Relaxed structures: P63/mmc TaS2(0001) on I-42d SiO2(100)

11 cells of TaS2(0001) on 3 of SiO2(100), with [5-4-10] along [011]; the film is strained by +1.8% and −0.1% in the plane and −0.9% along its normal. The learned potential PET-MAD placed the film on the substrate, for up to three pairs of terminations. DFT then relaxed up to 6 Å on each side of the interface, with the rest of the substrate held and the rest of the film rigid, and the same atoms of each slab alone.

The interface (96 O, 44 S, 48 Si and 22 Ta atoms), relaxed in r2SCAN+rVV10:
210
Lattice="4.8856 7.2981 0 -9.7713 7.2981 0 0 0 43.2" pbc="T T F"
O -0.798 0.757 6.722
O -5.683 8.055 6.722
O -0.798 8.055 6.722
O 1.068 2.741 7.396
O -3.818 10.039 7.396
O 1.068 10.039 7.396
Si -0.168 1.635 7.78
Si -5.054 8.933 7.78
Si -0.168 8.933 7.78
Si -2.716 3.279 8.36
Si 2.17 3.279 8.36
Si -2.716 10.577 8.36
O -1.26 2.753 8.509
O -6.145 10.051 8.509
O -1.26 10.051 8.509
O 0.542 1.015 9.158
O -3.023 4.591 9.18
O 1.863 4.591 9.18
O -4.343 8.313 9.158
O 0.542 8.313 9.158
O -3.023 11.889 9.18
O -6.028 6.358 9.837
O -1.142 6.358 9.837
O 3.744 6.358 9.837
Si -9.73 7.345 10.344
Si -4.845 7.345 10.344
Si 0.041 7.345 10.344
Si -7.282 5.525 10.389
Si -2.396 5.525 10.389
Si 2.49 5.525 10.389
O -8.48 6.47 10.88
O -3.594 6.47 10.88
O 1.292 6.47 10.88
O -0.528 0.913 11.585
O -1.917 4.554 11.577
O 2.968 4.554 11.577
O -5.414 8.211 11.585
O -0.528 8.211 11.585
O -1.917 11.852 11.577
O -3.664 2.737 12.283
O 1.221 2.737 12.283
O -3.664 10.035 12.283
Si 0 1.825 12.81
Si -2.443 3.649 12.81
Si 2.443 3.649 12.81
Si -4.886 9.123 12.81
Si 0 9.123 12.81
Si -2.443 10.947 12.81
O -1.221 2.737 13.338
O -6.107 10.035 13.338
O -1.221 10.035 13.338
O 0.527 0.912 14.032
O -2.97 4.561 14.032
O 1.916 4.561 14.032
O -4.358 8.21 14.032
O 0.527 8.21 14.032
O -2.97 11.859 14.032
O -6.107 6.386 14.726
O -1.221 6.386 14.726
O 3.664 6.386 14.726
Si 0 0 15.253
Si -7.328 5.474 15.253
Si -2.443 5.474 15.253
Si 2.443 5.474 15.253
Si -4.886 7.298 15.253
Si 0 7.298 15.253
O -8.55 6.386 15.78
O -3.664 6.386 15.78
O 1.221 6.386 15.78
O -0.527 0.912 16.475
O -1.916 4.561 16.475
O 2.97 4.561 16.475
O -5.413 8.21 16.475
O -0.527 8.21 16.475
O -1.916 11.859 16.475
O -3.664 2.737 17.169
O 1.221 2.737 17.169
O -3.664 10.035 17.169
Si 0 1.825 17.696
Si -2.443 3.649 17.696
Si 2.443 3.649 17.696
Si -4.886 9.123 17.696
Si 0 9.123 17.696
Si -2.443 10.947 17.696
O -1.221 2.737 18.223
O -6.107 10.035 18.223
O -1.221 10.035 18.223
O 0.527 0.912 18.917
O -2.97 4.561 18.917
O 1.916 4.561 18.917
O -4.358 8.21 18.917
O 0.527 8.21 18.917
O -2.97 11.859 18.917
O -6.107 6.386 19.612
O -1.221 6.386 19.612
O 3.664 6.386 19.612
Si 0 0 20.139
Si -7.328 5.474 20.139
Si -2.443 5.474 20.139
Si 2.443 5.474 20.139
Si -4.886 7.298 20.139
Si 0 7.298 20.139
O -3.662 6.376 20.657
O 1.231 6.385 20.674
O -3.663 13.666 20.675
O -2.052 4.367 21.244
O -6.751 11.723 21.207
O -1.785 11.764 21.184
O -5.197 8.244 21.436
O -0.443 0.851 21.471
O -0.602 8.043 21.452
O 1.275 2.65 22.176
O 1.362 9.432 22.215
O -3.578 10.241 22.288
Si -2.552 3.416 22.451
Si -7.25 10.912 22.502
Si -2.224 11.08 22.562
Si -0.015 1.838 22.704
Si -0.087 8.893 22.736
Si -4.763 9.216 22.669
O -1.067 10.11 23.049
O -1.193 2.861 23.078
O -6.059 10.044 23.097
O -3.39 4.346 23.439
O 2.162 4.745 23.55
O -2.295 12.312 23.574
O -4.327 8.461 24.04
O 0.266 1.147 24.15
O -0.151 8.066 24.139
O -1.998 6.232 24.556
O 3.07 6.943 24.694
Si -3.244 5.218 24.755
Si -7.451 5.965 24.816
O -6.671 7.414 24.824
O -4.171 13.367 24.839
Si 2.13 5.627 24.857
O -4.59 6.045 24.922
O 0.58 5.865 25.093
Si -0.639 6.875 25.127
Si 4.593 7.287 25.129
Si -5.067 7.555 25.152
O -3.179 4.163 25.984
O 2.653 4.776 26.124
O -6.894 5.179 26.115
S -4.239 7.925 27.18
S -0.529 3.234 27.35
S -0.955 6.693 27.311
S 4.766 7.293 27.331
S -1.424 9.863 27.348
S 1.682 8.555 27.373
S -7.237 9.243 27.404
S -4.562 11.186 27.403
S -3.54 4.469 27.573
S 2.252 5.125 27.691
S -6.816 5.723 27.654
Ta -2.909 6.428 28.832
Ta 0.123 4.963 28.911
Ta -6.048 7.722 28.915
Ta -0.231 8.396 28.941
Ta -3.363 9.652 28.897
Ta 0.634 1.744 28.952
Ta -2.369 2.916 28.997
Ta -5.565 4.188 29.007
Ta 2.886 7.117 28.97
Ta -3.913 12.896 29.006
Ta -6.342 10.842 29.07
S -3.581 4.598 30.383
S 2.107 5.228 30.378
S -6.756 5.873 30.4
S -1.017 6.573 30.372
S -4.115 7.859 30.377
S -0.498 3.269 30.523
S 4.789 7.238 30.461
S 1.656 8.529 30.534
S -7.24 9.133 30.536
S -1.476 9.816 30.52
S -4.466 11.138 30.57
S -1.24 1.453 33.411
S 1.425 3.443 33.411
S -1.684 4.77 33.411
S -4.793 6.097 33.411
S 0.981 6.76 33.411
S -7.902 7.424 33.411
S -2.128 8.087 33.411
S -5.237 9.414 33.411
S 0.537 10.078 33.411
S -2.572 11.405 33.411
S -5.681 12.731 33.411
Ta 0.683 1.664 34.947
Ta -2.426 2.991 34.947
Ta -5.535 4.318 34.947
Ta 0.239 4.982 34.947
Ta -2.87 6.309 34.947
Ta 2.904 6.972 34.947
Ta -5.979 7.635 34.947
Ta -0.205 8.299 34.947
Ta -3.314 9.626 34.947
Ta -6.423 10.953 34.947
Ta -3.758 12.943 34.947
S -1.244 1.452 36.498
S 1.421 3.442 36.498
S -1.688 4.769 36.498
S -4.797 6.096 36.498
S 0.977 6.759 36.498
S -7.906 7.423 36.498
S -2.132 8.086 36.498
S -5.241 9.413 36.498
S 0.533 10.077 36.498
S -2.576 11.404 36.498
S -5.685 12.73 36.498

The strained slab of P63/mmc TaS2(0001) alone (44 S and 22 Ta atoms), relaxed in r2SCAN+rVV10:
66
Lattice="4.8856 7.2981 0 -9.7713 7.2981 0 0 0 22.4" pbc="T T F"
S -0.568 3.16 6.624
S -3.677 4.487 6.623
S 2.097 5.151 6.624
S -6.786 5.814 6.623
S -1.012 6.477 6.625
S 4.762 7.141 6.625
S -4.12 7.804 6.624
S 1.653 8.468 6.623
S -7.23 9.13 6.623
S -1.456 9.794 6.624
S -4.566 11.122 6.624
Ta 0.609 1.63 8.172
Ta -2.501 2.956 8.172
Ta -5.609 4.282 8.172
Ta 0.165 4.945 8.172
Ta -2.945 6.272 8.172
Ta 2.829 6.937 8.172
Ta -6.053 7.6 8.172
Ta -0.279 8.264 8.172
Ta -3.389 9.591 8.172
Ta -6.5 10.916 8.172
Ta -3.832 12.907 8.172
S -0.568 3.161 9.713
S -3.677 4.488 9.713
S 2.098 5.152 9.713
S -6.785 5.814 9.712
S -1.011 6.478 9.712
S 4.763 7.141 9.712
S -4.12 7.805 9.712
S 1.653 8.469 9.713
S -7.229 9.131 9.713
S -1.456 9.795 9.713
S -4.566 11.123 9.712
S -1.314 1.411 12.684
S 1.35 3.401 12.684
S -1.759 4.728 12.684
S -4.868 6.055 12.684
S 0.906 6.719 12.684
S -7.977 7.382 12.684
S -2.203 8.046 12.684
S -5.312 9.372 12.684
S 0.462 10.036 12.684
S -2.647 11.363 12.684
S -5.756 12.69 12.684
Ta 0.609 1.623 14.22
Ta -2.5 2.949 14.22
Ta -5.609 4.276 14.22
Ta 0.164 4.94 14.22
Ta -2.945 6.267 14.22
Ta 2.829 6.93 14.22
Ta -6.054 7.594 14.22
Ta -0.28 8.257 14.22
Ta -3.389 9.584 14.22
Ta -6.498 10.911 14.22
Ta -3.833 12.901 14.22
S -1.318 1.41 15.771
S 1.347 3.4 15.771
S -1.762 4.727 15.771
S -4.872 6.054 15.771
S 0.902 6.718 15.771
S -7.981 7.381 15.771
S -2.207 8.045 15.771
S -5.316 9.371 15.771
S 0.458 10.035 15.771
S -2.651 11.362 15.771
S -5.76 12.689 15.771
